Relaxed point defects in SrCrO4 (I41/a)

Each is one defect in a periodic cell, named by the atoms that it adds and removes. Nearby atoms may have rearranged, and its site needn't be the most stable one. Unless it was free, the lattice is the bulk crystal's, which may come from another functional.

O in place of one Sr atom (Cr10O41Sr9, charge -1, atomic moments summing to 0.9 μB), loosely relaxed in r2SCAN:
60
Lattice="7.7836 2.5945 -6.1629 -2.5945 7.7836 -6.1629 7.7836 2.5945 6.1629" pbc="T T T"
O 7.333 10.16 -9.754
O 5.785 7.766 -8.574
Sr 7.846 6.401 -7.723
Cr 5.225 9 -7.627
O 6.383 4.454 -6.931
O 9.206 8.523 -6.834
O 3.983 8.404 -6.703
O 6.479 9.573 -6.713
O 9.218 6.014 -5.634
O 6.464 7.077 -5.589
O 11.486 12.209 -5.635
O 3.998 5.893 -5.528
O 1.279 7.025 -5.52
O 9.032 11.165 -5.476
Sr 2.584 3.802 -4.654
Cr 5.22 6.556 -4.705
Cr 0.031 6.417 -4.612
Cr 10.384 6.496 -4.626
Sr 2.476 9.088 -4.629
Sr 7.849 9.095 -4.602
Cr 10.341 11.714 -4.62
O 6.125 4.748 -4.306
O 4.656 7.818 -3.853
O 0.582 5.103 -3.762
O 4.657 2.616 -3.688
O 10.877 5.215 -3.715
O 9.786 7.737 -3.708
O 5.808 10.43 -3.671
O 10.941 10.463 -3.719
O 5.828 5.545 -3.269
O 2.08 2.557 -2.496
O 3.254 5.257 -2.528
O 2.104 7.74 -2.476
O 12.334 7.716 -2.545
O 8.385 10.429 -2.482
O 8.348 5.309 -2.36
O 7.161 7.748 -2.403
O 7.252 2.453 -2.333
Cr 2.636 1.307 -1.571
Sr 10.3 3.859 -1.591
Cr 2.669 6.484 -1.583
Cr 12.921 6.476 -1.629
Sr 10.36 9.077 -1.571
Cr 7.767 6.519 -1.459
Sr 5.185 9.228 -1.454
Sr 5.251 3.797 -1.447
O 1.411 0.783 -0.668
O 11.685 5.932 -0.671
O 3.908 7.049 -0.664
O 3.89 1.849 -0.638
O 9.018 7.113 -0.562
O 6.554 5.897 -0.526
O 6.556 3.219 0.649
O 8.983 4.437 0.603
O 6.533 8.535 0.628
O 3.909 4.45 0.678
Cr 7.779 3.844 1.552
Sr 5.194 6.537 1.554
O 7.192 5.075 2.465
O 5.708 2.62 3.631

O in place of one Sr atom (Cr10O41Sr9, charge -3, atomic moments summing to 0.7 μB), loosely relaxed in r2SCAN:
60
Lattice="7.7836 2.5945 -6.1629 -2.5945 7.7836 -6.1629 7.7836 2.5945 6.1629" pbc="T T T"
O 7.302 10.141 -9.716
O 5.784 7.757 -8.542
Sr 7.812 6.375 -7.664
Cr 5.212 9.006 -7.614
O 6.336 4.439 -6.914
O 9.12 8.528 -6.801
O 3.965 8.415 -6.702
O 6.452 9.612 -6.702
O 9.353 6.017 -5.723
O 11.408 12.145 -5.72
O 3.957 5.893 -5.52
O 6.477 7.02 -5.53
O 1.247 7.07 -5.515
O 8.985 11.09 -5.474
Sr 2.652 3.888 -4.653
O 7.841 3.868 -4.654
Cr 10.45 6.503 -4.652
Cr 10.311 11.657 -4.651
Cr 0.011 6.428 -4.606
Cr 5.188 6.534 -4.608
Sr 7.774 9.016 -4.6
Sr 2.541 9.08 -4.649
O 0.574 5.101 -3.775
O 4.621 7.856 -3.775
O 4.654 2.574 -3.73
O 10.915 5.208 -3.733
O 9.794 7.726 -3.741
O 10.965 10.434 -3.738
O 5.814 10.461 -3.696
O 5.683 5.415 -3.557
O 2.071 2.559 -2.553
O 3.15 5.228 -2.459
O 2.044 7.743 -2.458
O 12.309 7.717 -2.545
O 8.449 10.439 -2.542
O 7.187 7.808 -2.381
O 7.229 2.444 -2.336
O 8.335 5.338 -2.335
Cr 2.677 1.319 -1.639
Sr 5.29 3.92 -1.591
Sr 10.276 3.862 -1.595
Cr 12.896 6.46 -1.64
Cr 2.596 6.485 -1.547
Cr 7.758 6.56 -1.451
Sr 10.382 9.079 -1.539
Sr 5.164 9.191 -1.495
O 1.453 0.75 -0.749
O 3.928 1.893 -0.712
O 11.642 5.886 -0.714
O 3.854 7.036 -0.636
O 6.52 5.953 -0.537
O 9.01 7.148 -0.544
O 6.576 3.266 0.605
O 8.994 4.513 0.606
O 6.501 8.543 0.635
O 3.993 4.474 0.69
Cr 7.785 3.889 1.538
Sr 5.203 6.552 1.566
O 7.162 5.1 2.467
O 5.718 2.623 3.61

O in place of one Sr atom (Cr10O41Sr9, charge +1, atomic moments summing to 0.9 μB), loosely relaxed in r2SCAN:
60
Lattice="7.7836 2.5945 -6.1629 -2.5945 7.7836 -6.1629 7.7836 2.5945 6.1629" pbc="T T T"
O 7.003 10.255 -9.624
O 5.92 7.727 -8.563
Cr 5.334 8.985 -7.74
Sr 7.867 6.198 -7.636
O 3.972 8.599 -6.968
O 6.378 4.349 -6.805
O 9.092 8.496 -6.82
O 6.458 9.633 -6.778
O 11.466 12.102 -5.722
O 9.226 5.989 -5.599
O 6.385 7.041 -5.618
O 3.824 6.088 -5.547
O 1.084 7.177 -5.502
O 9.026 11.069 -5.447
Sr 2.684 3.929 -4.655
Cr 5.12 6.59 -4.652
Sr 2.608 9.168 -4.672
Cr -0.049 6.451 -4.612
Cr 10.423 6.46 -4.628
Sr 7.782 8.973 -4.595
Cr 10.351 11.627 -4.641
O 4.724 2.577 -3.753
O 8.245 2.884 -3.791
O 0.567 5.228 -3.762
O 4.647 7.914 -3.783
O 10.922 5.167 -3.731
O 5.572 5.395 -3.659
O 9.875 7.712 -3.701
O 11.005 10.442 -3.703
O 5.793 10.484 -3.743
O 7.391 2.49 -2.7
O 2.182 2.567 -2.576
O 1.87 7.667 -2.579
O 3.13 5.244 -2.469
O 12.422 7.778 -2.459
O 8.412 10.407 -2.537
O 7.216 7.787 -2.426
O 8.331 5.319 -2.255
Cr 2.709 1.312 -1.64
Sr 5.248 3.971 -1.586
Cr 2.512 6.495 -1.6
Cr 12.922 6.482 -1.571
Sr 10.333 9.042 -1.571
Sr 5.202 9.226 -1.576
Sr 10.399 4.005 -1.508
Cr 7.733 6.574 -1.433
O 1.447 0.833 -0.738
O 3.984 1.842 -0.728
O 11.64 5.988 -0.652
O 3.742 7.119 -0.703
O 6.428 6.042 -0.568
O 8.916 7.207 -0.461
O 6.621 3.333 0.523
O 3.928 4.396 0.637
O 9.058 4.526 0.595
O 6.458 8.563 0.695
Cr 7.82 3.927 1.49
Sr 5.127 6.42 1.53
O 7.209 5.137 2.423
O 5.657 2.627 3.659

O in place of one Cr atom (Cr9O41Sr10, charge +4), loosely relaxed in r2SCAN:
60
Lattice="7.7836 2.5945 -6.1629 -2.5945 7.7836 -6.1629 7.7836 2.5945 6.1629" pbc="T T T"
O 7.248 10.301 -9.93
O 5.628 7.828 -8.508
Sr 7.704 6.529 -7.747
Cr 5.075 9.16 -7.704
O 3.711 8.747 -6.88
O 6.493 4.387 -6.786
O 8.884 8.634 -6.803
O 6.229 9.773 -6.693
O 9.209 5.968 -5.67
O 3.901 6.283 -5.551
O 1.147 6.894 -5.649
O 6.536 6.904 -5.582
O 11.508 12.29 -5.5
O 8.795 11.19 -5.347
Cr -0.087 6.414 -4.665
Cr 10.443 6.453 -4.693
Sr 2.502 8.863 -4.651
Sr 7.825 4.005 -4.632
Sr 2.721 4.365 -4.587
Cr 5.227 6.634 -4.646
Sr 7.732 8.822 -4.602
Cr 10.354 11.788 -4.511
O 0.435 5.133 -3.757
O 10.9 5.173 -3.767
O 9.93 7.739 -3.793
O 4.919 8.043 -3.832
O 5.53 5.347 -3.683
O 10.836 10.503 -3.676
O 4.623 2.604 -3.592
O 1.99 2.226 -3.005
O 7.22 2.558 -2.593
O 2.083 7.592 -2.539
O 12.574 7.646 -2.517
O 8.232 5.149 -2.391
O 8.351 10.223 -2.417
O 7.315 7.706 -2.335
O 3.024 5.053 -2.201
Sr 10.338 3.823 -1.7
Cr 2.551 1.108 -1.638
Sr 10.448 8.943 -1.575
Sr 5.304 3.96 -1.502
Cr 2.464 6.417 -1.463
Cr 13.034 6.413 -1.519
Sr 5.102 8.832 -1.465
Cr 7.792 6.417 -1.439
O 1.235 0.665 -0.816
O 3.628 1.865 -0.74
O 11.752 5.965 -0.597
O 6.514 5.937 -0.512
O 9.093 6.829 -0.526
O 3.612 7.043 -0.46
O 3.973 4.346 0.609
O 6.384 8.533 0.642
O 6.506 3.309 0.946
O 10.282 4.364 0.956
Sr 5.053 6.539 1.539
O 9.455 3.983 1.997
O 7.05 3.689 2.051
O 6.939 4.938 2.348
O 5.779 2.515 3.767

O in place of one Cr atom (Cr9O41Sr10, charge -2), loosely relaxed in r2SCAN:
60
Lattice="7.7836 2.5945 -6.1629 -2.5945 7.7836 -6.1629 7.7836 2.5945 6.1629" pbc="T T T"
O 7.169 10.286 -9.933
O 5.623 7.761 -8.714
Cr 5.14 9.076 -7.841
Sr 7.722 6.578 -7.668
O 6.463 9.606 -7.062
O 6.486 4.441 -6.815
O 9.145 8.534 -6.81
O 3.955 8.627 -6.789
O 9.512 11.049 -5.756
O 9.06 5.932 -5.584
O 3.993 6.118 -5.58
O 1.256 6.995 -5.544
O 6.453 7.193 -5.522
O 11.842 12.271 -5.43
Sr 7.457 9.715 -4.768
Cr 10.345 6.499 -4.721
Sr 7.802 3.951 -4.617
Cr -0.011 6.441 -4.649
Cr 5.222 6.587 -4.621
Sr 2.663 9.087 -4.579
Cr 10.531 11.629 -4.641
O 4.535 2.432 -3.792
O 10.96 5.242 -3.85
O 5.763 5.279 -3.762
O 0.515 5.238 -3.662
O 9.867 7.717 -3.748
O 10.977 10.363 -3.679
O 4.668 7.802 -3.648
O 7.132 2.548 -2.574
O 8.421 5.282 -2.561
O 2.028 7.637 -2.572
O 3.113 5.173 -2.515
O 12.449 7.641 -2.506
O 7.215 7.741 -2.474
O 8.298 10.433 -2.434
O 2.051 2.559 -2.222
Sr 5.088 3.84 -1.704
Sr 10.519 3.966 -1.594
Cr 2.601 6.441 -1.6
Cr 7.765 6.458 -1.613
Sr 10.374 9.026 -1.569
Sr 5.17 9.104 -1.473
Cr 2.624 1.261 -1.421
Cr 12.93 6.476 -1.446
O 6.51 5.79 -0.779
O 3.888 7.01 -0.732
O 3.935 1.779 -0.565
O 8.957 7.01 -0.623
O 1.427 0.658 -0.473
O 11.669 6.186 -0.46
O 3.745 4.455 0.435
O 9.714 4.049 0.533
O 6.585 8.391 0.574
O 6.19 3.688 1.32
Sr 5.289 6.269 1.448
Sr 9.999 6.051 1.548
O 7.54 5.344 2.364
O 7.009 3.916 2.483
O 7.992 2.888 2.626
O 5.481 2.434 3.995

O in place of one Cr atom (Cr9O41Sr10, charge -4, atomic moments summing to 1.8 μB), loosely relaxed in r2SCAN:
60
Lattice="7.7836 2.5945 -6.1629 -2.5945 7.7836 -6.1629 7.7836 2.5945 6.1629" pbc="T T T"
O 7.161 10.507 -9.961
O 5.62 7.806 -8.718
Cr 5.158 9.075 -7.793
Sr 7.713 6.546 -7.685
O 6.503 9.611 -7.006
O 3.986 8.535 -6.764
O 9.125 8.538 -6.823
O 6.384 4.54 -6.646
O 9.314 11.056 -5.729
O 1.258 7.065 -5.578
O 3.914 5.921 -5.516
O 6.353 7.146 -5.494
O 11.733 12.224 -5.49
O 8.952 5.897 -5.431
Sr 7.79 9.199 -4.694
Cr 10.407 11.664 -4.666
Sr 7.717 3.896 -4.6
Cr 5.149 6.475 -4.586
Cr 10.254 6.514 -4.611
Cr 0.009 6.608 -4.612
Sr 2.916 9.409 -4.585
Sr 2.153 3.673 -4.512
O 5.529 10.057 -4.055
O 4.52 2.528 -3.833
O 11.043 5.33 -3.755
O 5.769 5.222 -3.708
O 10.844 10.449 -3.661
O 4.576 7.643 -3.579
O 9.782 7.775 -3.647
O 0.597 5.57 -3.511
O 7.286 7.81 -2.556
O 7.119 2.551 -2.499
O 8.444 5.234 -2.549
O 3.103 5.261 -2.538
O 2.04 7.801 -2.457
O 12.439 7.711 -2.414
O 8.276 10.434 -2.445
O 2.111 2.606 -2.206
Cr 7.817 6.505 -1.673
Sr 5.055 3.854 -1.56
Sr 10.404 3.914 -1.595
Cr 2.586 6.507 -1.59
Sr 5.271 8.995 -1.49
Sr 10.397 9.078 -1.516
Cr 2.6 1.255 -1.421
Cr 12.97 6.491 -1.427
O 6.498 5.948 -0.88
O 3.863 7.007 -0.682
O 11.672 5.92 -0.577
O 9.026 7.005 -0.643
O 1.313 0.67 -0.549
O 3.893 1.717 -0.522
O 3.503 4.512 0.456
O 5.841 3.703 0.629
O 6.617 8.423 0.686
O 9.513 3.817 1.033
O 8.181 3.578 1.535
Sr 5.573 5.946 1.462
O 7.693 5.797 2.424
O 5.851 2.629 3.908

O in place of one Cr atom (Cr9O41Sr10, charge +3, atomic moments summing to 0.9 μB), loosely relaxed in r2SCAN:
60
Lattice="7.7836 2.5945 -6.1629 -2.5945 7.7836 -6.1629 7.7836 2.5945 6.1629" pbc="T T T"
O 7.21 10.352 -9.942
O 5.643 7.815 -8.524
Sr 7.686 6.453 -7.816
Cr 5.113 9.15 -7.713
O 6.494 4.354 -6.851
O 3.768 8.741 -6.856
O 8.899 8.573 -6.82
O 6.293 9.763 -6.733
O 9.138 5.931 -5.688
O 1.131 6.977 -5.668
O 6.494 6.884 -5.615
O 3.866 6.26 -5.517
O 11.544 12.291 -5.474
O 8.851 11.148 -5.349
Sr 7.786 4.008 -4.651
Cr -0.08 6.468 -4.667
Cr 10.372 6.455 -4.726
Sr 2.689 4.322 -4.567
Cr 5.212 6.609 -4.644
Sr 7.696 8.826 -4.649
Sr 2.57 8.975 -4.622
Cr 10.392 11.753 -4.499
O 10.88 5.187 -3.809
O 9.84 7.719 -3.805
O 4.928 8.015 -3.813
O 0.494 5.245 -3.724
O 5.549 5.317 -3.699
O 10.89 10.462 -3.681
O 4.654 2.55 -3.56
O 2.047 2.194 -2.971
O 7.235 2.551 -2.589
O 2.073 7.561 -2.556
O 12.44 7.567 -2.495
O 8.238 5.173 -2.405
O 7.32 7.744 -2.376
O 8.39 10.211 -2.42
O 3.097 5.065 -2.212
Sr 10.39 3.867 -1.717
Cr 2.586 1.078 -1.614
Sr 10.448 8.913 -1.571
Cr 2.474 6.4 -1.468
Cr 7.764 6.448 -1.474
Cr 12.97 6.371 -1.499
Sr 5.349 3.911 -1.438
Sr 5.08 8.843 -1.442
O 1.263 0.631 -0.803
O 3.655 1.857 -0.719
O 6.438 5.995 -0.616
O 11.734 5.982 -0.479
O 9.034 6.857 -0.513
O 3.583 7.071 -0.446
O 3.848 4.39 0.543
O 6.405 8.512 0.658
O 6.409 3.444 1.013
O 10.303 4.32 0.974
Sr 5.111 6.429 1.546
O 9.49 3.943 2.012
O 7.081 3.838 2.107
O 7.162 5.187 2.264
O 5.616 2.406 3.855

O in place of one Cr atom (Cr9O41Sr10, charge -1, atomic moments summing to 0.8 μB), loosely relaxed in r2SCAN:
60
Lattice="7.7836 2.5945 -6.1629 -2.5945 7.7836 -6.1629 7.7836 2.5945 6.1629" pbc="T T T"
O 7.171 10.3 -9.925
O 5.625 7.782 -8.692
Cr 5.149 9.087 -7.808
Sr 7.731 6.53 -7.695
O 6.456 9.639 -6.999
O 6.468 4.421 -6.82
O 9.123 8.538 -6.794
O 3.956 8.619 -6.778
O 9.373 11.114 -5.738
O 9.058 5.937 -5.575
O 3.956 6.06 -5.558
O 1.242 6.989 -5.547
O 6.436 7.134 -5.536
O 11.769 12.266 -5.467
Cr 10.33 6.512 -4.704
Sr 7.582 9.437 -4.716
Cr 10.469 11.664 -4.653
Sr 2.344 3.661 -4.562
Sr 7.789 3.941 -4.627
Cr -0.025 6.45 -4.648
Cr 5.2 6.547 -4.621
Sr 2.654 9.091 -4.584
O 4.585 2.487 -3.761
O 10.942 5.264 -3.819
O 9.823 7.746 -3.751
O 0.499 5.234 -3.67
O 5.747 5.259 -3.744
O 4.667 7.777 -3.659
O 10.941 10.395 -3.725
O 2.008 7.649 -2.554
O 7.144 2.55 -2.546
O 3.115 5.191 -2.486
O 8.409 5.261 -2.54
O 12.458 7.643 -2.516
O 7.24 7.75 -2.487
O 8.303 10.436 -2.456
O 2.076 2.577 -2.258
Sr 5.105 3.852 -1.639
Sr 10.49 3.936 -1.636
Cr 2.583 6.458 -1.579
Cr 7.769 6.463 -1.613
Sr 10.378 9.041 -1.567
Cr 2.625 1.27 -1.45
Cr 12.927 6.462 -1.47
Sr 5.179 9.116 -1.511
O 6.505 5.825 -0.776
O 3.852 7.041 -0.702
O 3.929 1.772 -0.576
O 8.964 6.98 -0.608
O 1.411 0.682 -0.513
O 11.654 6.134 -0.499
O 3.734 4.469 0.463
O 6.558 8.425 0.576
O 9.845 4.011 0.729
O 6.206 3.681 1.268
Sr 5.306 6.279 1.452
O 7.596 5.31 2.269
O 7.056 3.901 2.405
O 8.042 2.873 2.51
O 5.51 2.442 3.952

O in place of one Cr atom (Cr9O41Sr10, charge -3, atomic moments summing to 0.9 μB), loosely relaxed in r2SCAN:
60
Lattice="7.7836 2.5945 -6.1629 -2.5945 7.7836 -6.1629 7.7836 2.5945 6.1629" pbc="T T T"
O 7.162 10.508 -9.965
O 5.603 7.803 -8.717
Cr 5.156 9.074 -7.794
Sr 7.726 6.566 -7.681
O 6.5 9.597 -7.006
O 3.99 8.543 -6.76
O 9.139 8.552 -6.822
O 6.365 4.543 -6.648
O 9.315 11.067 -5.738
O 1.258 7.053 -5.582
O 3.924 5.925 -5.521
O 6.353 7.142 -5.494
O 11.727 12.228 -5.499
O 8.945 5.903 -5.421
Sr 7.794 9.204 -4.701
Cr 10.404 11.67 -4.675
Sr 7.719 3.888 -4.605
Cr 5.153 6.474 -4.585
Cr 10.253 6.518 -4.606
Cr 0.007 6.606 -4.615
Sr 2.91 9.404 -4.593
Sr 2.144 3.666 -4.497
O 5.525 10.055 -4.051
O 4.52 2.529 -3.84
O 5.774 5.226 -3.703
O 11.037 5.335 -3.746
O 10.836 10.462 -3.665
O 4.589 7.64 -3.579
O 9.786 7.779 -3.639
O 0.59 5.571 -3.509
O 8.445 5.249 -2.552
O 7.296 7.783 -2.551
O 7.123 2.547 -2.499
O 3.103 5.268 -2.545
O 2.062 7.805 -2.46
O 12.433 7.695 -2.418
O 8.266 10.436 -2.447
O 2.115 2.599 -2.203
Cr 7.828 6.498 -1.666
Sr 5.034 3.841 -1.563
Sr 10.414 3.888 -1.604
Cr 2.6 6.511 -1.591
Sr 5.266 9.002 -1.487
Sr 10.397 9.104 -1.516
Cr 2.594 1.251 -1.419
Cr 12.965 6.495 -1.428
O 6.538 5.934 -0.859
O 3.883 7 -0.686
O 11.68 5.929 -0.576
O 9.018 6.997 -0.638
O 1.309 0.672 -0.549
O 3.881 1.703 -0.516
O 3.5 4.507 0.456
O 5.838 3.71 0.623
O 6.616 8.421 0.68
O 9.506 3.811 1.028
O 8.177 3.572 1.533
Sr 5.568 5.957 1.47
O 7.688 5.794 2.436
O 5.839 2.652 3.901

O in place of one Cr atom (Cr9O41Sr10, charge -5, atomic moments summing to 0.9 μB), loosely relaxed in r2SCAN:
60
Lattice="7.7836 2.5945 -6.1629 -2.5945 7.7836 -6.1629 7.7836 2.5945 6.1629" pbc="T T T"
O 7.155 10.537 -9.958
O 5.599 7.798 -8.715
Cr 5.154 9.073 -7.792
Sr 7.7 6.551 -7.693
O 6.516 9.597 -7.02
O 9.127 8.549 -6.823
O 3.99 8.532 -6.749
O 6.388 4.55 -6.64
O 9.362 11.045 -5.75
O 1.269 7.088 -5.571
O 3.906 5.902 -5.515
O 6.337 7.149 -5.485
O 11.762 12.222 -5.483
O 8.926 5.908 -5.423
Sr 7.813 9.185 -4.68
Cr 10.429 11.66 -4.673
Sr 7.719 3.903 -4.597
Cr 5.138 6.462 -4.584
Cr 10.236 6.524 -4.607
Cr 0.013 6.637 -4.608
Sr 2.908 9.416 -4.587
O 5.559 9.993 -4.089
O 4.526 2.521 -3.852
O 11.046 5.343 -3.765
O 5.763 5.21 -3.708
O 10.861 10.442 -3.668
O 4.552 7.614 -3.573
O 9.777 7.787 -3.633
O 0.603 5.616 -3.498
O 7.27 7.809 -2.553
O 7.106 2.548 -2.496
O 8.451 5.215 -2.542
O 3.099 5.27 -2.538
O 2.039 7.817 -2.454
O 12.424 7.719 -2.406
O 8.276 10.423 -2.443
O 2.111 2.615 -2.206
Cr 7.814 6.497 -1.669
Sr 10.394 3.92 -1.58
Cr 2.589 6.521 -1.591
Sr 5.041 3.846 -1.548
Sr 5.301 9.02 -1.512
Sr 10.389 9.075 -1.507
Cr 2.603 1.258 -1.419
Cr 12.971 6.489 -1.426
O 6.488 5.933 -0.877
O 3.876 7.018 -0.692
O 11.67 5.901 -0.578
O 9.037 7.004 -0.641
O 1.308 0.675 -0.541
O 3.908 1.723 -0.534
O 3.464 4.534 0.45
O 5.774 3.694 0.63
O 6.626 8.433 0.694
O 9.583 3.791 1.044
O 8.22 3.513 1.464
Sr 5.569 5.945 1.468
Sr 9.895 6.257 1.656
O 7.664 5.848 2.436
O 5.873 2.627 3.908

Cr in place of one O atom (Cr11O39Sr10, charge +2, atomic moments summing to 3.6 μB), loosely relaxed in r2SCAN:
60
Lattice="7.7836 2.5945 -6.1629 -2.5945 7.7836 -6.1629 7.7836 2.5945 6.1629" pbc="T T T"
O 7.251 10.432 -9.917
O 5.542 7.954 -8.748
Sr 7.539 6.848 -7.773
Cr 5.159 9.137 -7.68
O 6.538 9.503 -6.862
O 6.605 4.624 -6.788
O 9.207 8.422 -6.787
O 3.981 8.526 -6.723
O 9.43 5.581 -5.635
O 1.288 7.067 -5.554
O 9.078 11.159 -5.598
O 4.052 5.853 -5.542
O 6.534 7.028 -5.465
O 11.686 11.887 -5.304
Sr 7.957 9.024 -4.702
Sr 7.703 3.705 -4.608
Sr 2.573 3.88 -4.553
Cr 5.277 6.42 -4.594
Cr 10.604 6.359 -4.599
Cr 0.078 6.541 -4.571
Sr 2.791 9.018 -4.577
Sr 12.66 9.246 -4.557
Cr 10.246 11.617 -4.552
O 9.977 7.595 -3.765
O 4.586 2.582 -3.738
O 5.846 5.185 -3.684
O 11.282 5.233 -3.617
O 0.726 5.441 -3.552
O 4.705 7.624 -3.635
O 10.428 10.329 -3.533
O 6.278 10.066 -3.356
O 8.528 5.269 -2.66
O 3.199 5.162 -2.489
O 1.441 2.455 -2.352
O 2.124 7.723 -2.415
O 12.498 7.785 -2.381
O 7.695 7.876 -2.443
O 7.228 2.677 -2.33
Cr 8.057 6.475 -1.656
Sr 10.401 3.868 -1.568
Cr 2.634 6.405 -1.573
Sr 5.231 3.918 -1.547
Cr 13.187 6.572 -1.529
Sr 5.502 8.562 -1.416
Sr 10.378 9.053 -1.402
O 1.107 0.512 -0.76
O 3.868 1.727 -0.842
Cr 2.233 1.882 -0.813
O 6.704 6.021 -0.838
O 12.083 5.784 -0.664
O 9.316 6.846 -0.658
O 3.882 6.869 -0.62
O 6.535 3.31 0.628
O 4.002 4.373 0.635
O 9.115 4.466 0.622
O 6.657 8.396 0.768
Cr 7.61 4.37 1.254
O 7.081 5.663 2.117
Cr 8.138 3.572 3.547
O 6.355 2.914 3.65

Cr in place of one O atom (Cr11O39Sr10, charge +3, atomic moments summing to 4.5 μB), loosely relaxed in r2SCAN:
60
Lattice="7.7836 2.5945 -6.1629 -2.5945 7.7836 -6.1629 7.7836 2.5945 6.1629" pbc="T T T"
O 7.266 10.4 -9.951
O 5.569 7.852 -8.733
Sr 7.675 7.009 -7.674
Cr 5.171 9.079 -7.714
O 6.694 4.701 -7.025
O 6.547 9.448 -6.865
O 3.986 8.506 -6.752
O 9.276 8.519 -6.632
O 9.49 5.531 -5.582
O 4.1 5.914 -5.582
O 1.275 7.036 -5.594
O 8.99 11.218 -5.555
O 6.635 6.982 -5.413
O 11.623 11.994 -5.441
Sr 7.679 3.759 -4.617
Sr 2.624 3.905 -4.564
Cr 0.041 6.512 -4.646
Cr 5.303 6.464 -4.6
Sr 2.701 8.945 -4.607
Sr 7.926 9.063 -4.606
Cr 10.256 11.636 -4.594
Cr 10.618 6.348 -4.533
O 4.624 2.565 -3.705
O 5.773 5.216 -3.652
O 0.624 5.317 -3.684
O 9.907 7.563 -3.745
O 4.739 7.73 -3.711
O 6.012 10.604 -3.725
O 10.53 10.316 -3.641
O 11.259 5.216 -3.531
O 8.446 5.304 -2.591
O 12.38 7.666 -2.483
O 7.259 2.613 -2.382
O 3.122 5.143 -2.424
O 2.181 7.717 -2.357
O 7.524 7.893 -2.393
O 1.554 2.616 -2.233
Sr 10.397 3.814 -1.61
Sr 5.249 3.917 -1.559
Cr 7.981 6.513 -1.585
Cr 13.12 6.547 -1.573
Cr 2.685 6.414 -1.489
Sr 5.309 8.691 -1.464
Sr 10.401 9.087 -1.465
O 1.09 0.564 -0.853
O 3.944 1.68 -0.835
Cr 2.321 1.897 -0.789
O 6.705 5.993 -0.682
O 9.271 6.941 -0.655
O 12.069 5.891 -0.558
O 3.996 6.824 -0.602
O 9.027 4.53 0.42
O 6.695 3.172 0.493
O 4.061 4.317 0.716
O 6.589 8.479 0.653
Cr 7.862 3.898 1.332
Sr 5.16 6.534 1.546
O 7.194 5.064 2.374
O 6.207 2.788 3.711
Cr 7.903 3.944 3.866

Cr in place of one Sr atom (Cr11O40Sr9, charge +4), loosely relaxed in r2SCAN:
60
Lattice="7.7836 2.5945 -6.1629 -2.5945 7.7836 -6.1629 7.7836 2.5945 6.1629" pbc="T T T"
O 6.757 10.647 -9.958
O 5.752 7.959 -8.678
Sr 7.92 6.367 -7.683
Cr 5.207 9.151 -7.728
O 6.299 4.523 -6.964
O 4.022 8.523 -6.807
O 9.075 8.667 -6.782
O 6.441 9.664 -6.817
O 10.075 11.633 -5.952
O 4.129 5.824 -5.473
O 6.573 6.948 -5.536
O 1.064 7.15 -5.476
O 6.997 2.75 -4.922
O 8.568 5.025 -4.919
Sr 2.408 3.918 -4.63
Cr 10.008 6.062 -4.583
Cr 5.418 6.278 -4.604
Cr -0.223 6.69 -4.608
Sr 2.79 9.048 -4.63
Sr 7.677 9.096 -4.634
Cr 10.747 12.091 -4.578
O 4.566 2.697 -3.772
Cr 7.783 3.886 -3.846
O 6.216 4.914 -3.793
O 11.01 5.083 -3.782
O 5.56 10.34 -3.754
O 9.612 7.389 -3.733
O 11.152 10.769 -3.726
O 0.32 5.539 -3.606
O 4.878 7.432 -3.603
O 12.301 7.773 -2.692
O 8.469 10.39 -2.696
O 2.221 2.558 -2.468
O 3.042 5.218 -2.495
O 7.232 7.607 -2.511
O 2.158 7.757 -2.491
O 7.187 2.769 -2.407
O 8.384 5.01 -2.408
Cr 2.746 1.21 -1.676
Cr 12.831 6.572 -1.674
Cr 7.771 6.41 -1.565
Sr 10.38 9.077 -1.59
Sr 4.956 3.882 -1.481
Sr 10.614 3.9 -1.486
Cr 2.598 6.486 -1.543
Sr 5.065 9.191 -1.523
O 1.497 0.657 -0.805
O 4.033 1.626 -0.723
O 6.534 5.898 -0.655
O 11.543 6.154 -0.723
O 3.899 6.894 -0.611
O 8.956 7.033 -0.641
O 2.88 3.922 0.197
O 6.446 3.503 0.622
O 9.126 4.272 0.619
O 6.406 8.615 0.623
Cr 7.787 3.888 1.507
Sr 5.307 6.47 1.531
O 7.422 5.218 2.41
O 5.571 2.629 3.695

Cr in place of one Sr atom (Cr11O40Sr9, charge +3, atomic moments summing to 0.9 μB), loosely relaxed in r2SCAN:
60
Lattice="7.7836 2.5945 -6.1629 -2.5945 7.7836 -6.1629 7.7836 2.5945 6.1629" pbc="T T T"
O 6.81 10.61 -9.935
O 5.752 7.962 -8.671
Sr 7.906 6.388 -7.677
Cr 5.202 9.164 -7.73
O 6.304 4.528 -6.973
O 4.018 8.531 -6.808
O 9.072 8.677 -6.773
O 6.438 9.674 -6.809
O 10.073 11.62 -5.958
O 4.106 5.822 -5.475
O 6.548 6.964 -5.549
O 1.088 7.149 -5.475
O 6.987 2.693 -4.922
O 8.581 5.081 -4.918
Sr 2.42 3.929 -4.638
Cr 10.016 6.081 -4.579
Cr 5.403 6.283 -4.607
Cr -0.209 6.685 -4.609
Sr 2.776 9.039 -4.64
Sr 7.665 9.073 -4.625
Cr 10.742 12.073 -4.576
Cr 7.782 3.887 -3.88
O 4.545 2.664 -3.767
O 6.165 4.951 -3.771
O 11.029 5.114 -3.774
O 9.628 7.422 -3.741
O 5.57 10.345 -3.743
O 11.137 10.735 -3.736
O 0.34 5.528 -3.607
O 4.857 7.442 -3.607
O 12.31 7.773 -2.696
O 8.456 10.388 -2.698
O 2.192 2.558 -2.475
O 3.032 5.214 -2.483
O 7.232 7.603 -2.507
O 2.167 7.759 -2.482
O 7.172 2.764 -2.401
O 8.404 5.019 -2.4
Cr 2.731 1.213 -1.683
Cr 12.844 6.567 -1.683
Cr 7.776 6.398 -1.566
Sr 10.38 9.077 -1.59
Sr 4.982 3.887 -1.5
Sr 10.591 3.892 -1.503
Cr 2.598 6.486 -1.534
Sr 5.076 9.173 -1.516
O 1.488 0.653 -0.812
O 4.016 1.64 -0.734
O 11.558 6.14 -0.734
O 6.538 5.889 -0.649
O 3.904 6.885 -0.605
O 8.96 7.029 -0.641
O 2.889 3.937 0.195
O 6.45 3.495 0.631
O 9.125 4.281 0.631
O 6.431 8.597 0.611
Cr 7.787 3.889 1.516
Sr 5.317 6.49 1.539
O 7.41 5.215 2.42
O 5.597 2.628 3.686
